Relaxed crystal structures

Ca3Al2O6 (R3), relaxed in r2SCAN+rVV10:
{"group": "R3", "cell": {"a": 10.819, "c": 13.315}, "sites": [["Ca", "3a", 0, 0, 0], ["Ca", "3a", 0, 0, 0.229], ["Ca", "3a", 0, 0, 0.4739], ["Ca", "9b", 0.144, 0.794, 0.5505], ["Ca", "9b", 0.1646, 0.356, 0.0549], ["Al", "9b", 0.0195, 0.4957, 0.4602], ["Al", "9b", 0.1618, 0.8023, 0.3283], ["O", "9b", 0.0257, 0.7293, 0.7223], ["O", "9b", 0.083, 0.9061, 0.3488], ["O", "9b", 0.0995, 0.8735, 0.9089], ["O", "9b", 0.1088, 0.4152, 0.4083], ["O", "9b", 0.1753, 0.0299, 0.1143], ["O", "9b", 0.1933, 0.7484, 0.2126]]}

CaMgO2 (R-3m), relaxed in r2SCAN+rVV10:
{"group": "R-3m", "cell": {"a": 3.178, "c": 15.63}, "sites": [["Ca", "3a", 0, 0, 0], ["Mg", "3b", 0, 0, 0.5], ["O", "6c", 0, 0, 0.2418]]}

CaTe2O5 (P21/c), relaxed in r2SCAN+rVV10:
{"group": "P2_1/c", "cell": {"a": 9.366, "b": 5.649, "c": 11.037, "beta": 115.16}, "sites": [["Ca", "4e", 0.0196, 0.2031, 0.1392], ["Te", "4e", 0.266, 0.6802, 0.2251], ["Te", "4e", 0.3499, 0.1491, 0.4912], ["O", "4e", 0.1168, 0.6454, 0.5883], ["O", "4e", 0.146, 0.5053, 0.2919], ["O", "4e", 0.2017, 0.522, 0.8471], ["O", "4e", 0.2279, 0.0941, 0.6014], ["O", "4e", 0.4796, 0.6075, 0.0924]]}
